Relaxed structures from a DFT study of interstitial H in amorphous InGaZnO4 of low density (4.75 g/cm³)

They can include metastable forms and reference structures, such as a clean host or a free molecule. Learned potentials proposed many of the starting structures, and made any amorphous part.

A periodic cell (24 Ga, 1 H, 24 In, 96 O and 24 Zn atoms, charge +1), relaxed in r2SCAN:
169
Lattice="13.7055 0 0 0 13.7055 0 0 0 13.7055" pbc="T T T"
Zn 12.092 11.436 0.013
In 6.986 1.472 0.054
O 7.451 8.162 0.107
Zn 1.073 10.885 0.246
O 13.106 1.038 0.348
Ga 7.645 6.377 0.423
Ga 3.12 8.301 0.389
O 4.853 7.969 0.749
O 10.329 11.554 0.701
Ga 10.407 7.483 0.849
In 3.964 11.473 0.795
O 11.804 6.258 0.928
O 8.549 0.498 0.977
Zn 3.683 2.133 0.95
O 5.513 2.611 0.962
O 6.301 5.285 0.989
O 5.86 10.639 1.014
In 10.347 4.407 1.105
In 0.07 6.893 1.107
O 2.494 9.943 1.161
O 9.185 6.136 1.305
O 2.155 7.031 1.265
In 1.035 0.153 1.365
O 13.502 12.031 1.367
Ga 6.39 8.939 1.547
Zn 12.232 1.9 1.758
O 8.73 3.145 1.905
Zn 4.973 6.465 1.991
O 2.267 1.71 2.084
Zn 6.82 3.738 2.13
O 10.62 8.683 2.148
O 13.508 8.664 2.241
O 11.816 3.658 2.268
In 9.758 10.571 2.355
Ga 9.157 1.445 2.524
O 7.853 9.752 2.525
O 3.893 12.35 2.677
O 10.876 0.905 2.815
O 0.56 5.688 2.833
Zn 1.59 9.137 2.88
O 3.814 5.32 2.98
Ga 2.285 6.298 3.047
O 6.124 7.701 3.005
Ga 12.057 8.749 3.368
In 13.275 11.81 3.439
O 1.206 13.362 3.471
O 13.33 1.87 3.586
In 13.329 4.077 3.679
O 11.592 10.583 3.662
Ga 2.484 12.043 3.831
O 6.279 3.766 3.91
O 2.555 7.881 3.928
O 1.269 10.708 3.936
In 1.75 1.621 4.118
O 9.043 11.554 4.132
O 8.402 1.174 4.199
Ga 7.587 10.307 4.237
Zn 5.073 12.724 4.205
Ga 11.894 0.985 4.405
Zn 4.829 4.827 4.529
O 1.418 3.586 4.726
Ga 5.984 7.858 4.83
O 12.27 12.964 4.84
O 5.792 0.717 4.924
O 6.498 11.655 4.891
O 11.908 8.032 4.974
Zn 10.754 11.772 5.089
In 7.223 2.625 5.245
O 12.175 4.879 5.194
O 3.371 12.511 5.338
In 7.93 13.154 5.279
O 7.351 8.991 5.456
O 4.702 8.939 5.607
O 5.751 6.239 5.68
O 11.352 1.796 5.949
O 2.906 1.755 6.006
In 12.952 6.689 5.987
In 2.777 8.292 6.017
In 10.704 3.789 6.057
O 3.889 4.444 6.218
O 1.277 6.804 6.188
Ga 4.674 1.157 6.297
Ga 2.296 3.579 6.341
O 8.699 3.452 6.458
O 9.789 12.706 6.497
Zn 6.03 9.967 6.675
Ga 3.077 11.616 6.923
O 5.95 2.434 7.017
O 2.071 10.014 7.013
Ga 4.678 5.876 7.13
Zn 10.769 0.525 7.336
O 7.289 13.414 7.344
O 4.735 11.149 7.49
O 3.461 7.076 7.739
O 4.505 0.093 7.764
O 1.379 4.084 7.83
O 10.685 4.791 7.873
Zn 8.752 12.01 7.954
O 13.098 6.481 8.073
O 7.219 10.806 8.091
Ga 5.879 12.4 8.137
Zn 7.564 1.401 8.17
In 1.522 6.178 8.208
O 1.951 12.45 8.174
O 9.483 1.571 8.442
Zn 9.265 3.607 8.441
Ga 5.364 3.197 8.623
In 2.711 0.676 8.695
O 5.264 5.03 8.705
O 0.764 1.335 8.887
Ga 11.866 5.565 9.041
In 1.522 10.478 9.006
Zn 0.229 3.124 9.078
O 11.614 13.501 9.053
O 3.835 2.46 9.328
Zn 13.604 13.45 9.531
O 6.747 2.426 9.645
O 9.184 11.756 9.812
Zn 7.808 10.267 9.88
O 13.389 11.434 9.894
O 12.603 4.137 9.996
O 3.331 10.584 10.002
O 5.958 12.658 9.976
Zn 10.258 0.905 10.098
O 2.176 6.071 10.198
O 0.731 8.864 10.165
In 11.202 11.736 10.157
O 9.284 3.756 10.349
In 4.183 5.7 10.426
O 11.239 6.658 10.417
O 8.672 8.526 10.395
O 3.19 0.105 10.748
O 11.435 9.714 10.726
Zn 4.187 12.148 10.745
Ga 10.365 8.231 10.944
Ga 7.994 2.68 11.021
O 5.21 7.386 10.981
Zn 11.103 3.485 11.129
Ga 13.257 9.895 11.073
O 8.549 0.842 11.24
In 4.286 9.291 11.24
Ga 7.033 13.439 11.189
In 4.292 2.023 11.34
O 6.423 9.834 11.272
Zn 1.384 7.404 11.381
O 0.376 0.099 11.536
O 11.366 1.637 11.492
In 7.133 7.895 11.641
O 4.671 4.092 11.676
H 8.365 5.392 11.891
Ga 2.072 0.19 12.222
O 5.826 0.8 12.166
O 11.355 12.729 12.221
O 7.625 5.9 12.266
O 2.745 8.437 12.335
Ga 12.528 0.577 12.357
In 11.911 6.11 12.372
O 4.428 11.246 12.478
O 7.653 12.312 12.514
O 7.508 3.171 12.696
O 0.08 6.834 12.689
O 10.463 7.739 12.744
O 10.868 4.392 12.805
O 13.378 10.333 12.826
O 2.91 1.709 12.909
Zn 6.391 10.927 12.895
Zn 5.9 4.249 13.082
In 9.456 12.972 13.195
O 2.177 12.694 13.693

A periodic cell (24 Ga, 1 H, 24 In, 96 O and 24 Zn atoms, charge +1), relaxed in HSE06:
169
Lattice="13.7055 0 0 0 13.7055 0 0 0 13.7055" pbc="T T T"
In 6.985 1.479 0.036
Zn 12.088 11.436 0.026
O 7.438 8.154 0.098
Zn 1.075 10.917 0.235
O 13.1 1.036 0.363
Ga 7.655 6.376 0.412
Ga 3.124 8.305 0.386
O 10.318 11.523 0.724
O 4.85 7.982 0.764
In 3.969 11.457 0.801
Zn 3.674 2.144 0.942
O 11.816 6.267 0.936
Ga 10.424 7.484 0.861
O 8.539 0.508 0.961
O 5.518 2.599 0.956
O 6.313 5.288 0.982
O 5.862 10.638 1.013
In 10.359 4.415 1.111
In 0.081 6.873 1.116
O 2.491 9.948 1.141
O 9.197 6.135 1.283
O 2.155 7.057 1.279
In 1.029 0.158 1.367
O 13.497 12.041 1.375
Ga 6.395 8.941 1.548
Zn 12.236 1.917 1.774
O 8.745 3.144 1.891
Zn 4.992 6.473 1.99
O 2.261 1.708 2.079
Zn 6.83 3.738 2.124
O 10.615 8.662 2.18
O 11.819 3.679 2.275
O 13.5 8.617 2.273
In 9.768 10.545 2.381
Ga 9.149 1.447 2.519
O 7.856 9.76 2.524
O 3.885 12.354 2.66
O 10.868 0.927 2.821
O 0.59 5.646 2.8
Zn 1.583 9.133 2.878
O 3.827 5.342 2.986
Ga 2.291 6.301 3.047
O 6.127 7.717 3.015
Ga 12.055 8.735 3.395
In 13.276 11.815 3.437
O 1.202 13.379 3.466
O 13.318 1.887 3.596
In 13.313 4.098 3.692
O 11.614 10.574 3.665
Ga 2.479 12.062 3.817
O 6.305 3.768 3.908
O 2.526 7.874 3.949
O 1.27 10.727 3.905
In 1.734 1.643 4.099
O 9.064 11.522 4.148
O 8.381 1.157 4.185
Ga 7.584 10.307 4.235
Zn 5.072 12.743 4.192
Ga 11.89 0.992 4.406
Zn 4.852 4.825 4.525
O 1.389 3.589 4.729
Ga 5.99 7.85 4.84
O 6.519 11.685 4.841
O 12.265 12.967 4.821
O 5.775 0.737 4.913
O 11.891 8.036 5.006
Zn 10.771 11.753 5.106
In 7.217 2.612 5.238
O 12.159 4.893 5.204
O 3.369 12.495 5.325
In 7.951 13.142 5.271
O 7.342 9.001 5.457
O 4.699 8.9 5.636
O 5.77 6.232 5.691
O 11.351 1.807 5.946
O 2.906 1.771 5.955
In 12.916 6.701 6.03
In 2.763 8.287 6.025
In 10.696 3.794 6.062
O 3.878 4.457 6.196
O 1.232 6.845 6.218
Ga 4.66 1.167 6.283
Ga 2.296 3.58 6.321
O 8.7 3.437 6.436
O 9.789 12.705 6.496
Zn 6.02 9.932 6.706
Ga 3.079 11.612 6.914
O 5.938 2.438 7.004
O 2.078 10.011 7.021
Ga 4.674 5.87 7.121
Zn 10.764 0.532 7.337
O 7.289 13.409 7.329
O 4.743 11.164 7.469
O 4.492 0.099 7.745
O 3.446 7.058 7.717
O 1.394 4.085 7.817
O 10.674 4.806 7.867
Zn 8.747 11.99 7.947
O 13.091 6.465 8.096
O 7.211 10.799 8.099
Ga 5.878 12.407 8.129
Zn 7.576 1.399 8.152
In 1.519 6.17 8.201
O 1.97 12.435 8.18
O 9.491 1.585 8.44
Zn 9.268 3.619 8.451
Ga 5.365 3.19 8.617
In 2.723 0.65 8.72
O 5.235 5.019 8.7
O 0.791 1.325 8.894
In 1.538 10.475 9.009
Zn 0.248 3.12 9.064
Ga 11.855 5.551 9.055
O 11.605 13.493 9.067
O 3.858 2.431 9.34
Zn 13.589 13.463 9.541
O 6.778 2.462 9.606
O 9.21 11.719 9.793
Zn 7.822 10.245 9.876
O 13.388 11.435 9.89
O 12.595 4.112 9.975
O 3.344 10.569 10.003
O 5.952 12.674 9.966
Zn 10.252 0.905 10.103
O 2.189 6.077 10.181
O 0.745 8.885 10.18
In 11.208 11.73 10.162
O 9.294 3.761 10.364
In 4.184 5.702 10.423
O 11.246 6.647 10.439
O 8.68 8.506 10.413
O 11.442 9.709 10.721
O 3.18 0.094 10.765
Zn 4.187 12.14 10.756
Ga 7.995 2.686 11.005
O 5.22 7.384 10.951
Ga 10.377 8.226 10.954
Ga 13.26 9.907 11.07
O 8.524 0.852 11.203
Zn 11.114 3.481 11.153
In 4.296 9.282 11.231
Ga 7.02 13.454 11.183
In 4.275 2.035 11.35
O 6.423 9.822 11.277
Zn 1.391 7.398 11.384
O 11.357 1.631 11.502
O 0.356 0.11 11.55
In 7.127 7.889 11.635
O 4.652 4.102 11.68
H 8.353 5.394 11.866
Ga 2.054 0.202 12.224
O 5.82 0.822 12.154
O 11.325 12.732 12.247
O 7.632 5.907 12.258
O 2.783 8.404 12.328
Ga 12.509 0.578 12.377
In 11.921 6.121 12.391
O 4.423 11.237 12.489
O 7.647 12.329 12.507
O 7.493 3.166 12.676
O 0.094 6.809 12.704
O 10.917 4.395 12.83
O 10.494 7.757 12.759
O 13.379 10.349 12.82
O 2.895 1.724 12.898
Zn 6.389 10.93 12.891
Zn 5.896 4.247 13.08
In 9.438 12.929 13.236
O 2.168 12.714 13.696

A periodic cell (24 Ga, 1 H, 24 In, 96 O and 24 Zn atoms, charge -1), relaxed in r2SCAN:
169
Lattice="13.7055 0 0 0 13.7055 0 0 0 13.7055" pbc="T T T"
Zn 12.073 11.384 0.006
In 6.952 1.468 0.206
O 7.533 8.193 0.183
Zn 1.064 10.824 0.247
O 13.011 0.905 0.338
Ga 7.66 6.352 0.377
Ga 3.168 8.255 0.409
O 10.302 11.518 0.649
O 8.898 0.747 0.7
H 4.883 2.777 0.693
O 4.899 7.864 0.722
Ga 10.358 7.539 0.795
In 3.953 11.475 0.799
Zn 3.426 2.282 0.867
O 11.81 6.36 0.94
O 5.814 10.58 1.035
In 10.554 4.488 1.124
O 6.396 5.165 1.069
In 0.086 6.889 1.142
O 9.227 6.146 1.234
O 2.512 9.914 1.159
In 0.966 0.111 1.349
O 2.171 7.011 1.289
O 13.493 11.952 1.381
Ga 6.412 8.896 1.564
Zn 12.116 1.827 1.741
O 12.289 3.695 1.869
Zn 5.069 6.354 1.987
O 2.118 1.719 2.056
O 10.603 8.728 2.106
O 7.023 1.821 2.184
O 9.177 3.404 2.242
O 13.51 8.704 2.218
Zn 7.216 3.826 2.273
In 9.729 10.604 2.341
Ga 8.967 1.54 2.503
O 7.831 9.781 2.557
O 3.89 12.351 2.684
O 10.768 0.974 2.84
Zn 1.585 9.151 2.876
O 3.825 5.338 3.031
O 0.555 5.801 2.964
O 6.085 7.71 3.039
Ga 2.316 6.334 3.092
Ga 12.035 8.748 3.322
In 13.26 11.795 3.463
O 1.194 13.33 3.464
O 13.269 1.83 3.631
In 13.364 4.041 3.595
O 11.575 10.57 3.676
Ga 2.488 12.032 3.841
O 2.593 7.939 3.93
O 6.492 4.025 4.025
O 1.267 10.703 3.967
In 1.677 1.59 4.117
O 9.032 11.583 4.124
Zn 5.08 12.817 4.182
Ga 7.56 10.365 4.251
Ga 11.787 0.981 4.4
O 8.57 1.209 4.408
Zn 4.907 4.878 4.547
O 1.422 3.578 4.682
O 12.223 12.959 4.833
O 5.774 0.781 4.95
Ga 5.95 7.918 4.852
O 11.898 7.976 4.906
O 6.486 11.727 4.898
O 12.127 4.813 5.088
Zn 10.731 11.747 5.101
In 7.222 2.617 5.235
O 3.369 12.534 5.34
In 7.949 13.187 5.322
O 7.322 9.053 5.477
O 4.675 9.015 5.626
O 5.723 6.331 5.744
In 12.959 6.607 5.873
O 2.889 1.768 5.991
O 11.363 1.784 5.987
In 10.654 3.76 6.021
In 2.759 8.328 6.018
O 1.272 6.811 6.142
O 3.882 4.477 6.191
Ga 4.658 1.198 6.325
Ga 2.302 3.592 6.295
O 8.666 3.477 6.51
O 9.779 12.634 6.54
Zn 6.006 10.002 6.716
Ga 3.066 11.661 6.934
O 2.057 10.052 7.014
O 5.928 2.455 7.062
Ga 4.636 5.896 7.148
Zn 10.757 0.489 7.318
O 7.268 13.414 7.389
O 4.706 11.179 7.539
O 3.41 7.101 7.742
O 4.481 0.111 7.777
O 1.383 4.094 7.785
O 10.694 4.759 7.85
O 13.067 6.458 7.982
Zn 8.714 12.007 8.003
Zn 7.534 1.42 8.203
In 1.478 6.192 8.176
O 7.173 10.81 8.152
Ga 5.859 12.425 8.19
O 1.933 12.479 8.19
O 9.458 1.511 8.398
Zn 9.273 3.569 8.439
In 2.718 0.696 8.75
Ga 5.359 3.206 8.681
O 5.208 5.037 8.711
O 0.767 1.344 8.883
Zn 0.241 3.134 9.046
Ga 11.864 5.552 9.005
In 1.517 10.49 9.009
O 11.612 13.48 9.025
O 3.837 2.462 9.402
Zn 13.588 13.445 9.483
O 6.759 2.473 9.688
O 9.175 11.713 9.841
Zn 7.797 10.239 9.926
O 13.386 11.404 9.851
O 12.636 4.149 9.966
O 3.301 10.606 10.037
O 5.926 12.707 10.028
Zn 10.224 0.931 10.069
In 11.197 11.722 10.123
O 2.106 6.064 10.175
O 0.738 8.852 10.155
O 9.378 3.596 10.337
In 4.118 5.724 10.412
O 11.277 6.673 10.376
O 8.638 8.491 10.386
O 11.428 9.687 10.651
O 3.19 0.108 10.782
O 5.151 7.431 10.845
Zn 4.174 12.157 10.785
Ga 10.34 8.213 10.897
Ga 13.237 9.874 11.041
Ga 8.018 2.685 11.089
O 8.508 0.819 11.206
Zn 11.176 3.47 11.154
In 4.283 9.303 11.245
O 6.428 9.792 11.324
Ga 6.965 13.477 11.289
O 11.385 1.596 11.439
In 4.248 2.078 11.448
Zn 1.394 7.416 11.389
O 0.338 0.024 11.485
In 7.089 7.819 11.649
O 4.614 4.153 11.696
Ga 2.007 0.165 12.2
O 11.365 12.652 12.158
Ga 12.5 0.509 12.323
O 5.755 0.815 12.309
O 7.41 5.916 12.303
In 11.947 6.161 12.347
O 2.764 8.422 12.36
O 4.439 11.243 12.495
O 7.618 12.326 12.575
O 7.414 3.112 12.738
O 0.118 6.853 12.717
O 10.534 7.8 12.701
O 2.682 1.764 12.836
O 11.036 4.401 12.803
Zn 6.095 4.541 12.815
O 13.376 10.315 12.795
Zn 6.411 10.89 12.938
In 9.488 12.998 13.124
O 2.149 12.676 13.683

A periodic cell (24 Ga, 1 H, 24 In, 96 O and 24 Zn atoms, charge -1), relaxed in HSE06:
169
Lattice="13.7055 0 0 0 13.7055 0 0 0 13.7055" pbc="T T T"
Zn 12.078 11.372 0.02
In 6.984 1.469 0.173
O 7.52 8.194 0.178
Zn 1.077 10.871 0.228
O 13.003 0.906 0.356
Ga 7.666 6.362 0.372
Ga 3.172 8.268 0.402
O 8.896 0.714 0.691
H 4.85 2.847 0.668
O 4.895 7.888 0.738
O 10.3 11.467 0.672
Ga 10.382 7.539 0.806
In 3.966 11.464 0.806
Zn 3.386 2.333 0.856
O 11.823 6.36 0.94
O 5.826 10.589 1.038
In 10.551 4.494 1.117
O 6.407 5.18 1.066
In 0.096 6.875 1.144
O 2.512 9.927 1.138
O 9.24 6.151 1.21
O 2.17 7.049 1.298
In 0.96 0.118 1.352
O 13.492 11.963 1.388
Ga 6.417 8.904 1.567
Zn 12.114 1.842 1.759
O 12.25 3.71 1.916
O 2.098 1.727 2.05
Zn 5.082 6.37 1.983
O 7.018 1.814 2.139
O 10.603 8.701 2.143
O 9.167 3.393 2.191
Zn 7.207 3.818 2.267
O 13.504 8.658 2.252
In 9.742 10.571 2.37
Ga 8.955 1.54 2.489
O 7.836 9.786 2.561
O 3.882 12.359 2.667
O 10.753 0.986 2.848
O 0.585 5.756 2.915
Zn 1.583 9.151 2.87
O 3.835 5.36 3.029
O 6.087 7.727 3.048
Ga 2.32 6.34 3.084
Ga 12.038 8.732 3.355
In 13.264 11.801 3.461
O 1.191 13.348 3.459
O 13.253 1.846 3.641
In 13.342 4.064 3.617
O 11.602 10.56 3.681
Ga 2.486 12.053 3.829
O 1.271 10.722 3.936
O 6.496 4.001 4.024
O 2.562 7.932 3.95
In 1.656 1.613 4.099
O 9.057 11.546 4.143
Zn 5.083 12.834 4.165
Ga 7.559 10.362 4.253
Ga 11.779 0.984 4.399
O 8.534 1.196 4.39
Zn 4.918 4.872 4.538
O 1.389 3.581 4.689
O 6.511 11.755 4.847
O 12.222 12.961 4.814
O 5.753 0.799 4.939
Ga 5.955 7.906 4.861
O 11.876 7.981 4.944
O 12.12 4.832 5.115
Zn 10.752 11.729 5.118
In 7.216 2.607 5.238
O 3.369 12.518 5.329
In 7.971 13.174 5.314
O 7.311 9.059 5.481
O 5.743 6.316 5.748
O 4.672 8.969 5.658
O 2.884 1.78 5.944
In 12.916 6.627 5.935
O 11.353 1.792 5.982
In 10.655 3.764 6.036
In 2.743 8.322 6.026
O 3.867 4.487 6.167
O 1.221 6.855 6.175
Ga 4.64 1.204 6.31
Ga 2.299 3.591 6.278
O 8.672 3.468 6.493
O 9.781 12.634 6.539
Zn 5.995 9.961 6.751
Ga 3.069 11.657 6.925
O 5.912 2.454 7.049
O 2.064 10.049 7.022
Ga 4.635 5.887 7.132
Zn 10.752 0.494 7.324
O 7.269 13.405 7.375
O 4.715 11.192 7.516
O 3.399 7.08 7.715
O 4.469 0.116 7.76
O 1.396 4.096 7.777
O 10.685 4.778 7.849
O 13.065 6.445 8.019
Zn 8.71 11.985 7.994
Zn 7.544 1.411 8.188
In 1.479 6.183 8.171
O 7.166 10.799 8.162
Ga 5.857 12.43 8.182
O 1.955 12.465 8.195
O 9.465 1.525 8.398
Zn 9.27 3.584 8.444
Ga 5.359 3.198 8.674
O 5.18 5.024 8.699
In 2.734 0.669 8.779
O 0.798 1.335 8.897
Zn 0.266 3.13 9.04
Ga 11.856 5.538 9.026
In 1.534 10.491 9.012
O 11.605 13.473 9.043
O 3.865 2.429 9.422
Zn 13.575 13.461 9.499
O 6.792 2.512 9.644
O 9.204 11.677 9.819
Zn 7.812 10.219 9.923
O 13.391 11.406 9.85
O 12.632 4.124 9.952
O 3.317 10.591 10.035
O 5.918 12.72 10.018
Zn 10.214 0.932 10.078
In 11.207 11.718 10.133
O 2.125 6.072 10.159
O 0.754 8.872 10.166
O 9.391 3.6 10.344
In 4.125 5.726 10.403
O 11.282 6.664 10.398
O 8.651 8.475 10.403
O 11.441 9.685 10.649
O 3.18 0.092 10.802
O 5.164 7.428 10.816
Zn 4.175 12.147 10.799
Ga 10.355 8.212 10.909
Ga 13.246 9.886 11.038
Ga 8.018 2.695 11.066
O 8.478 0.833 11.17
Zn 11.186 3.463 11.173
In 4.295 9.291 11.23
O 6.427 9.776 11.326
Ga 6.956 13.486 11.281
Zn 1.402 7.411 11.389
O 0.317 0.036 11.505
O 11.376 1.587 11.453
In 4.242 2.094 11.466
In 7.088 7.81 11.637
O 4.612 4.164 11.687
Ga 1.991 0.184 12.202
O 11.344 12.648 12.182
Ga 12.48 0.508 12.347
O 5.756 0.828 12.306
O 7.404 5.926 12.304
O 2.802 8.395 12.347
In 11.957 6.171 12.363
O 4.436 11.231 12.508
O 7.621 12.323 12.551
O 7.405 3.111 12.711
O 0.131 6.83 12.726
O 10.565 7.818 12.715
O 2.666 1.786 12.817
O 11.073 4.409 12.816
Zn 6.093 4.544 12.821
O 13.387 10.325 12.79
Zn 6.412 10.886 12.934
In 9.477 12.933 13.167
O 2.141 12.703 13.685

A periodic cell (24 Ga, 24 In, 96 O and 24 Zn atoms), relaxed in r2SCAN:
168
Lattice="13.7055 0 0 0 13.7055 0 0 0 13.7055" pbc="T T T"
O 2.366 13.067 0.013
In 7.106 1.412 0.113
O 7.559 8.207 0.199
O 13.026 0.838 0.37
Ga 7.702 6.366 0.384
Ga 3.209 8.217 0.412
Zn 2.576 2.354 0.603
O 10.304 11.54 0.641
O 9.034 0.785 0.673
O 4.937 7.808 0.687
Zn 0.64 10.115 0.693
In 3.809 11.493 0.749
Ga 10.399 7.528 0.773
O 6.437 5.148 1.031
O 11.852 6.353 0.956
O 5.684 10.555 1.024
In 10.606 4.478 1.128
In 0.146 6.78 1.131
O 9.272 6.144 1.239
O 2.491 9.837 1.206
O 2.223 6.947 1.285
O 13.505 11.823 1.449
In 0.932 13.654 1.388
Ga 6.388 8.911 1.539
Zn 12.136 1.788 1.774
O 12.354 3.658 1.849
Zn 5.119 6.324 1.977
O 10.675 8.768 2.032
O 1.929 1.762 2.129
O 7.033 1.831 2.076
O 13.624 8.74 2.105
Zn 7.268 3.821 2.238
O 9.228 3.396 2.254
In 9.73 10.608 2.322
Ga 8.997 1.534 2.486
O 7.813 9.822 2.51
O 3.845 12.305 2.683
O 10.785 0.94 2.864
O 3.876 5.253 2.984
O 0.605 5.752 2.961
O 6.081 7.723 3.019
Zn 1.708 9.082 2.998
Ga 2.377 6.257 3.083
Ga 12.098 8.773 3.235
O 1.195 13.294 3.507
In 13.387 4.005 3.609
In 13.266 11.778 3.562
O 13.246 1.811 3.721
O 11.586 10.556 3.672
Ga 2.499 11.984 3.882
O 6.524 4.01 3.985
O 2.676 7.829 3.977
O 1.274 10.653 4.008
O 9.041 11.565 4.119
Zn 5.072 12.81 4.138
In 1.618 1.541 4.227
Ga 7.548 10.368 4.219
Ga 11.754 0.956 4.447
O 8.55 1.184 4.362
Zn 4.937 4.846 4.536
O 1.449 3.558 4.708
Ga 5.939 7.931 4.828
O 12.063 7.959 4.79
O 5.757 0.774 4.913
O 6.48 11.73 4.867
O 12.212 12.938 4.903
O 12.146 4.813 5.073
Zn 10.713 11.72 5.119
In 7.244 2.611 5.208
In 7.944 13.173 5.317
O 3.368 12.534 5.365
O 7.32 9.059 5.45
O 4.679 9.024 5.632
O 5.715 6.331 5.696
In 13.007 6.586 5.864
O 11.329 1.781 6.016
In 10.664 3.771 6
O 2.879 1.74 6.064
In 2.79 8.314 6.075
O 3.928 4.443 6.205
O 1.311 6.803 6.173
Ga 4.676 1.167 6.316
Ga 2.328 3.591 6.324
O 8.681 3.469 6.487
O 9.765 12.628 6.549
Zn 6.031 10 6.716
O 5.972 2.432 7.026
O 2.06 10.045 7.042
Ga 3.075 11.65 6.961
Ga 4.667 5.904 7.124
Zn 10.741 0.481 7.339
O 7.261 13.405 7.379
O 4.721 11.166 7.538
O 4.502 0.108 7.787
O 1.383 4.1 7.792
O 10.704 4.756 7.832
O 3.446 7.081 7.776
O 13.075 6.456 7.971
Zn 8.713 12.025 8.031
Zn 7.509 1.407 8.204
In 1.486 6.187 8.201
O 7.186 10.811 8.167
Ga 5.864 12.413 8.196
O 1.94 12.489 8.203
O 9.428 1.495 8.421
Zn 9.29 3.556 8.409
Ga 5.38 3.252 8.589
In 2.711 0.738 8.681
O 5.295 5.078 8.681
O 0.756 1.352 8.855
Zn 0.234 3.139 9.047
Ga 11.865 5.553 8.989
In 1.51 10.499 9.036
O 11.618 13.481 9.035
O 3.832 2.536 9.278
Zn 13.6 13.456 9.491
O 6.688 2.45 9.705
Zn 7.797 10.262 9.948
O 13.407 11.422 9.918
O 9.169 11.762 9.886
O 12.632 4.156 9.967
O 3.313 10.624 10.021
O 5.921 12.703 10.035
Zn 10.225 0.919 10.081
In 11.206 11.714 10.113
O 2.143 6.069 10.183
O 0.743 8.856 10.184
O 9.376 3.607 10.307
In 4.171 5.785 10.362
O 11.285 6.675 10.359
O 8.646 8.526 10.403
O 11.436 9.684 10.612
O 3.241 0.209 10.744
O 5.187 7.485 10.847
Zn 4.131 12.199 10.766
Ga 10.348 8.213 10.885
Ga 8.018 2.694 11.045
Zn 11.166 3.473 11.148
Ga 13.233 9.861 11.075
O 8.495 0.826 11.215
In 4.396 2.149 11.272
In 4.293 9.347 11.261
Ga 6.943 13.491 11.285
Zn 1.431 7.418 11.394
O 6.444 9.853 11.374
O 0.374 0.119 11.484
O 11.369 1.599 11.464
O 4.686 4.209 11.651
In 7.107 7.875 11.687
Ga 2.056 0.313 12.145
O 11.4 12.658 12.149
Ga 12.516 0.529 12.329
O 5.747 0.873 12.295
O 7.501 5.966 12.293
In 11.977 6.157 12.316
O 2.789 8.423 12.371
O 4.394 11.286 12.473
O 2.676 2.077 12.556
O 7.441 3.124 12.703
Zn 6.189 4.605 12.726
O 0.162 6.804 12.717
O 10.579 7.789 12.684
O 7.552 12.441 12.686
O 11.072 4.403 12.803
O 13.282 10.213 12.853
Zn 6.355 10.962 12.98
In 9.507 12.991 13.09
Zn 12.075 11.437 13.69
